Relaxed crystal structures

CsSrCl3 (Pnma), relaxed in r2SCAN+rVV10:
{"group": "Pnma", "cell": {"a": 7.963, "b": 11.197, "c": 7.774}, "sites": [["Cs", "4c", 0.0494, 0.25, 0.4875], ["Sr", "4a", 0, 0, 0], ["Cl", "4c", 0.4883, 0.25, 0.5665], ["Cl", "8d", 0.2051, 0.5349, 0.7032]]}
